Relaxed surfaces of CuNNi3 (Pm-3m)

Miller indices refer to the conventional cell with roughly a = 3.7 Å. A slab's termination, or an adsorbate's site, needn't be the most stable one. Unless it was free, the lattice is the bulk crystal's, which may come from another functional.

A (100) slab (3 Cu, 3 N and 9 Ni atoms, net moment 3.2 μB), relaxed in r2SCAN with the first 7 atoms held:
15
Lattice="3.7016 0 0 0 3.7016 0 0 0 23.394" pbc="T T F"
Cu 0 0 5.926
Ni 1.851 1.851 5.869
N 1.851 1.851 7.643
Ni 1.851 0 7.698
Ni 0 1.851 7.698
Cu 0 0 9.522
Ni 1.851 1.851 9.522
Ni 1.851 0 11.368
Ni 0 1.851 11.368
N 1.851 1.851 11.367
Cu 0 0 13.183
Ni 1.851 1.851 13.226
Ni 1.851 0 14.961
Ni 0 1.851 14.961
N 1.851 1.851 15.141

A (100) slab with F added as an adsorbate (12 Cu, 1 F, 12 N and 36 Ni atoms, net moment 10.9 μB), relaxed in r2SCAN with the first 32 atoms held:
61
Lattice="7.4032 0 0 0 7.4032 0 0 0 23.394" pbc="T T F"
N 1.851 1.851 5.748
N 5.552 1.851 5.748
N 1.851 5.552 5.748
N 5.552 5.552 5.748
Ni 1.851 0 5.928
Ni 5.552 0 5.928
Ni 0 1.851 5.928
Ni 3.702 1.851 5.928
Ni 1.851 3.702 5.928
Ni 5.552 3.702 5.928
Ni 0 5.552 5.928
Ni 3.702 5.552 5.928
Cu 0 0 7.706
Cu 3.702 0 7.706
Ni 1.851 1.851 7.663
Ni 5.552 1.851 7.663
Cu 0 3.702 7.706
Cu 3.702 3.702 7.706
Ni 1.851 5.552 7.663
Ni 5.552 5.552 7.663
Ni 1.851 0 9.522
Ni 5.552 0 9.522
Ni 0 1.851 9.522
N 1.851 1.851 9.522
Ni 3.702 1.851 9.522
N 5.552 1.851 9.522
Ni 1.851 3.702 9.522
Ni 5.552 3.702 9.522
Ni 0 5.552 9.522
N 1.851 5.552 9.522
Ni 3.702 5.552 9.522
N 5.552 5.552 9.522
Cu 0 3.724 11.319
Cu -0.001 7.367 11.327
Cu 3.701 0.015 11.365
Ni 1.913 1.852 11.369
Ni 5.489 1.852 11.37
Cu 3.701 3.695 11.367
Ni 1.872 5.554 11.362
Ni 5.531 5.553 11.362
Ni 7.402 1.845 12.917
Ni 3.701 5.564 13.146
Ni 1.863 0.013 13.184
Ni 5.538 0.013 13.185
Ni 1.862 3.697 13.199
Ni 5.541 3.697 13.199
Ni -0.001 5.504 13.163
N 1.848 5.556 13.232
N 5.553 5.556 13.231
N 1.831 1.851 13.31
Ni 3.701 1.89 13.321
N 5.57 1.851 13.309
Cu 3.701 0.011 14.926
Cu 3.701 3.741 14.942
Ni 1.303 1.888 15.014
Ni 6.097 1.888 15.014
Ni 1.965 5.581 15.005
Ni 5.439 5.581 15.005
Cu 0 7.138 14.969
Cu 0 4.044 15.09
F 7.402 2.193 16.471

A (100) slab with F added as an adsorbate (12 Cu, 1 F, 12 N and 36 Ni atoms, net moment 11.6 μB), relaxed in r2SCAN with the first 32 atoms held:
61
Lattice="7.4032 0 0 0 7.4032 0 0 0 23.394" pbc="T T F"
N 1.851 1.851 5.748
N 5.552 1.851 5.748
N 1.851 5.552 5.748
N 5.552 5.552 5.748
Ni 1.851 0 5.928
Ni 5.552 0 5.928
Ni 0 1.851 5.928
Ni 3.702 1.851 5.928
Ni 1.851 3.702 5.928
Ni 5.552 3.702 5.928
Ni 0 5.552 5.928
Ni 3.702 5.552 5.928
Cu 0 0 7.706
Cu 3.702 0 7.706
Ni 1.851 1.851 7.663
Ni 5.552 1.851 7.663
Cu 0 3.702 7.706
Cu 3.702 3.702 7.706
Ni 1.851 5.552 7.663
Ni 5.552 5.552 7.663
Ni 1.851 0 9.522
Ni 5.552 0 9.522
Ni 0 1.851 9.522
N 1.851 1.851 9.522
Ni 3.702 1.851 9.522
N 5.552 1.851 9.522
Ni 1.851 3.702 9.522
Ni 5.552 3.702 9.522
Ni 0 5.552 9.522
N 1.851 5.552 9.522
Ni 3.702 5.552 9.522
N 5.552 5.552 9.522
Cu 7.401 7.401 11.344
Ni 5.539 1.85 11.367
Ni 1.854 1.854 11.365
Cu 3.697 3.697 11.353
Cu 7.401 3.712 11.362
Ni 1.85 5.539 11.367
Ni 5.556 5.556 11.372
Cu 3.712 7.401 11.362
Ni 5.553 3.704 13.145
Ni 3.704 5.553 13.145
Ni 1.826 0.006 13.168
Ni 0.006 1.826 13.168
Ni 3.707 1.817 13.179
N 5.562 1.85 13.247
Ni 1.817 3.707 13.179
N 1.85 5.562 13.247
N 5.552 5.552 13.245
Ni 5.641 0.002 13.259
N 1.866 1.866 13.253
Ni 0.002 5.641 13.259
Cu 3.671 3.671 14.922
Cu 7.398 3.747 14.921
Cu 3.747 7.398 14.921
Ni 1.785 1.785 15.036
Ni 5.525 1.941 15.011
Ni 1.941 5.525 15.011
Ni 5.486 5.486 15.017
Cu 7.351 7.351 15.138
F 0.98 0.98 16.524

A (100) slab (12 Cu, 12 N and 36 Ni atoms, net moment 12.3 μB), relaxed in r2SCAN with the first 32 atoms held:
60
Lattice="7.4032 0 0 0 7.4032 0 0 0 23.394" pbc="T T F"
N 1.851 1.851 5.748
N 5.552 1.851 5.748
N 1.851 5.552 5.748
N 5.552 5.552 5.748
Ni 1.851 0 5.928
Ni 5.552 0 5.928
Ni 0 1.851 5.928
Ni 3.702 1.851 5.928
Ni 1.851 3.702 5.928
Ni 5.552 3.702 5.928
Ni 0 5.552 5.928
Ni 3.702 5.552 5.928
Cu 0 0 7.706
Cu 3.702 0 7.706
Ni 1.851 1.851 7.663
Ni 5.552 1.851 7.663
Cu 0 3.702 7.706
Cu 3.702 3.702 7.706
Ni 1.851 5.552 7.663
Ni 5.552 5.552 7.663
Ni 1.851 0 9.522
Ni 5.552 0 9.522
Ni 0 1.851 9.522
N 1.851 1.851 9.522
Ni 3.702 1.851 9.522
N 5.552 1.851 9.522
Ni 1.851 3.702 9.522
Ni 5.552 3.702 9.522
Ni 0 5.552 9.522
N 1.851 5.552 9.522
Ni 3.702 5.552 9.522
N 5.552 5.552 9.522
Cu 0 0 11.358
Cu 3.702 0 11.356
Ni 1.85 1.851 11.369
Ni 5.554 1.851 11.369
Cu 0 3.702 11.358
Cu 3.702 3.702 11.356
Ni 1.853 5.552 11.369
Ni 5.551 5.552 11.369
Ni 1.854 0 13.189
Ni 5.549 0 13.189
Ni 0 1.851 13.19
N 1.851 1.851 13.246
Ni 3.702 1.851 13.187
N 5.553 1.851 13.246
Ni 1.854 3.702 13.189
Ni 5.549 3.702 13.189
Ni 0 5.552 13.185
N 1.85 5.552 13.246
Ni 3.702 5.552 13.193
N 5.553 5.552 13.246
Cu 3.702 0.004 14.962
Ni 1.847 1.851 15.02
Ni 5.556 1.851 15.02
Cu 0 3.705 14.96
Cu 3.702 3.698 14.962
Ni 1.851 5.552 15.02
Ni 5.552 5.552 15.02
Cu 0 7.4 14.96
